Relaxed structures from a DFT study of HfBr4 adsorbed on amorphous Al2O3 with 7.2 OH per nm²

They can include metastable forms and reference structures, such as a clean host or a free molecule. Learned potentials proposed many of the starting structures, and made any amorphous part.

A slab (Al36Br4H14HfO61), relaxed in r2SCAN+rVV10 with the first 52 atoms held:
116
Lattice="10.3634 0 0 -0.0736 10.699 0 0 0 33" pbc="T T F"
H 0.559 4.656 5
H 9.607 0.713 5.199
H 5.632 10.403 5.731
O 0.467 5.129 5.829
O 9.748 10.666 5.761
H 9.216 6.821 6.071
O 5.081 10.394 6.52
H 5.85 3.325 6.611
H 1.074 0.032 6.696
O 8.667 6.339 6.703
O 9.895 2.857 6.856
O 7.309 9.059 6.923
O 7.394 1.112 7.008
O 5.21 2.731 7.013
O 2.407 3.369 7.13
Al 9.449 4.684 7.081
Al 1.776 5.05 7.104
O 2.843 6.349 7.106
Al 8.641 10.293 7.097
O 1.708 0.529 7.281
Al 1.059 2.227 7.485
Al 5.694 1.061 7.626
O 7.882 4.029 7.639
O 9.609 8.793 7.656
Al 5.698 9.097 7.78
Al 8.473 2.212 7.85
Al 8.071 7.673 7.858
O 3.776 9.044 8.201
Al 3.864 3.176 8.336
O 0.419 4.942 8.326
O 9.387 0.712 8.424
Al 3.141 7.388 8.432
O 4.031 1.361 8.509
O 6.329 7.542 8.528
Al 2.936 10.63 8.5
O 5.972 10.427 8.972
Al 6.879 4.149 9.114
O 0.801 2.328 9.245
O 5.134 4.168 9.174
Al 10.305 8.272 9.16
O 1.593 7.613 9.329
O 9.011 7.104 9.36
O 7.605 2.534 9.503
O 2.728 4.054 9.619
Al 0.226 0.58 9.739
O 4.096 6.629 9.674
Al 0.954 4.024 9.782
O 1.936 10.629 9.955
O 7.274 5.504 10.122
Al 5.875 6.843 10.183
O 9.971 9.604 10.252
Al 4.009 4.947 10.604
Al 5.892 10.135 10.645
Al 8.888 5.94 10.715
O 10.029 4.531 10.926
Al 8.046 1.82 11.09
Al 2.006 7.243 11.076
O 9.745 1.293 11.216
O 6.373 8.457 11.197
O 4.388 10.544 11.504
O 6.879 0.597 11.56
O 2.49 5.631 11.605
O 5.237 5.969 11.604
O 0.266 7.397 11.623
O 4.558 3.542 11.728
Al 2.549 10.368 11.681
Al 10.106 9.11 11.893
O 2.74 8.521 12.048
O 2.295 1.414 12.305
O 7.751 3.094 12.296
O 8.584 5.887 12.54
O 0.893 10.205 12.528
Al 0.391 1.187 12.73
Al 3.547 2.513 12.718
Al 6.053 3.308 12.762
Al 9.621 4.311 12.778
Al 7.079 8.486 12.874
O 8.831 8.557 12.942
Al 5.351 0.204 13.06
Al 5.152 6.142 13.304
O 0.107 2.845 13.362
Al 2.247 5.402 13.383
Al 9.958 6.989 13.375
O 5.09 1.898 13.471
O 0.518 5.451 13.458
O 2.629 3.681 13.699
O 6.04 4.687 13.84
O 3.53 6.573 13.849
O 6.504 7.142 13.822
O 6.65 9.987 13.757
H 1.723 3.312 13.88
Al 2.851 8.326 13.934
O 3.906 9.979 13.906
O 9.486 0.751 14.033
O 1.001 7.955 14.13
Al 7.548 5.644 14.29
O 8.735 4.242 14.552
Al 9.196 2.45 14.691
Al 8.045 10.579 14.723
H 3.89 10.013 14.885
O 8.992 6.712 14.967
H 0.873 8.118 15.079
O 7.65 1.565 15.303
H 8.717 7.579 15.385
O 2.994 8.645 15.664
O 8.343 9.258 15.775
H 7 1.899 15.927
O 10.016 2.941 16.194
Br 1.871 5.223 16.311
H 2.859 7.973 16.334
Hf 9.636 5.064 16.556
H 8.787 9.221 16.628
Br 6.947 5.401 16.755
H 10.272 2.442 16.974
Br 9.996 7.37 17.797
Br 9.52 4.08 18.894

A slab (Al36Br4H14HfO61), relaxed in r2SCAN+rVV10 with the first 52 atoms held:
116
Lattice="10.3634 0 0 -0.0736 10.699 0 0 0 33" pbc="T T F"
H 0.559 4.656 5
H 9.607 0.713 5.199
H 5.632 10.403 5.731
O 0.467 5.129 5.829
O 9.748 10.666 5.761
H 9.216 6.821 6.071
O 5.081 10.394 6.52
H 5.85 3.325 6.611
H 1.074 0.032 6.696
O 8.667 6.339 6.703
O 9.895 2.857 6.856
O 7.309 9.059 6.923
O 7.394 1.112 7.008
O 5.21 2.731 7.013
O 2.407 3.369 7.13
Al 9.449 4.684 7.081
Al 1.776 5.05 7.104
O 2.843 6.349 7.106
Al 8.641 10.293 7.097
O 1.708 0.529 7.281
Al 1.059 2.227 7.485
Al 5.694 1.061 7.626
O 7.882 4.029 7.639
O 9.609 8.793 7.656
Al 5.698 9.097 7.78
Al 8.473 2.212 7.85
Al 8.071 7.673 7.858
O 3.776 9.044 8.201
Al 3.864 3.176 8.336
O 0.419 4.942 8.326
O 9.387 0.712 8.424
Al 3.141 7.388 8.432
O 4.031 1.361 8.509
O 6.329 7.542 8.528
Al 2.936 10.63 8.5
O 5.972 10.427 8.972
Al 6.879 4.149 9.114
O 0.801 2.328 9.245
O 5.134 4.168 9.174
Al 10.305 8.272 9.16
O 1.593 7.613 9.329
O 9.011 7.104 9.36
O 7.605 2.534 9.503
O 2.728 4.054 9.619
Al 0.226 0.58 9.739
O 4.096 6.629 9.674
Al 0.954 4.024 9.782
O 1.936 10.629 9.955
O 7.274 5.504 10.122
Al 5.875 6.843 10.183
O 9.971 9.604 10.252
Al 4.009 4.947 10.604
Al 5.888 10.116 10.636
Al 8.885 5.947 10.69
O 10.031 4.551 10.921
Al 8.023 1.81 11.086
Al 2.01 7.244 11.088
O 9.747 1.308 11.227
O 6.388 8.462 11.21
O 4.4 10.566 11.481
O 6.89 0.55 11.575
O 2.477 5.616 11.609
O 5.249 5.966 11.604
O 0.289 7.414 11.658
Al 2.58 10.4 11.673
O 4.445 3.611 11.859
Al 10.127 9.115 11.891
O 2.765 8.529 12.036
O 7.631 3.123 12.171
O 2.317 1.459 12.302
O 8.607 5.947 12.493
O 0.916 10.214 12.516
Al 0.441 1.181 12.721
Al 9.626 4.382 12.75
Al 6.008 3.36 12.783
Al 3.493 2.567 12.934
Al 7.106 8.55 12.893
Al 5.417 0.242 13.02
O 8.859 8.616 12.965
O 0.262 2.928 13.238
Al 5.159 6.165 13.305
Al 2.273 5.353 13.384
O 5.111 1.911 13.49
O 0.536 5.475 13.495
Al 9.995 7.038 13.457
H 1.133 3.258 13.621
O 3.53 6.551 13.846
O 6.509 7.181 13.798
O 6.719 10.057 13.815
O 6.077 4.749 13.887
Al 2.917 8.322 13.911
O 4.049 9.895 13.859
O 9.455 0.949 13.975
O 2.609 3.706 14.021
Al 7.646 5.67 14.089
O 1.047 8.012 14.159
O 8.636 4.155 14.312
Al 8.109 10.683 14.747
Al 9.214 2.562 14.798
H 4.078 9.939 14.836
O 8.886 6.74 14.934
H 0.958 8.215 15.101
H 8.628 7.586 15.359
Br 1.98 0.8 15.523
O 7.803 1.606 15.547
O 3.135 8.571 15.652
O 8.563 9.398 15.811
H 7.021 1.925 16.016
O 0.08 3.132 16.001
H 3.16 7.818 16.241
H 10.155 4.023 16.254
Hf 2.244 3.179 16.381
Br 4.788 3.247 16.597
Br 1.77 5.69 16.643
H 8.991 9.58 16.649
Br 1.878 2.627 18.773
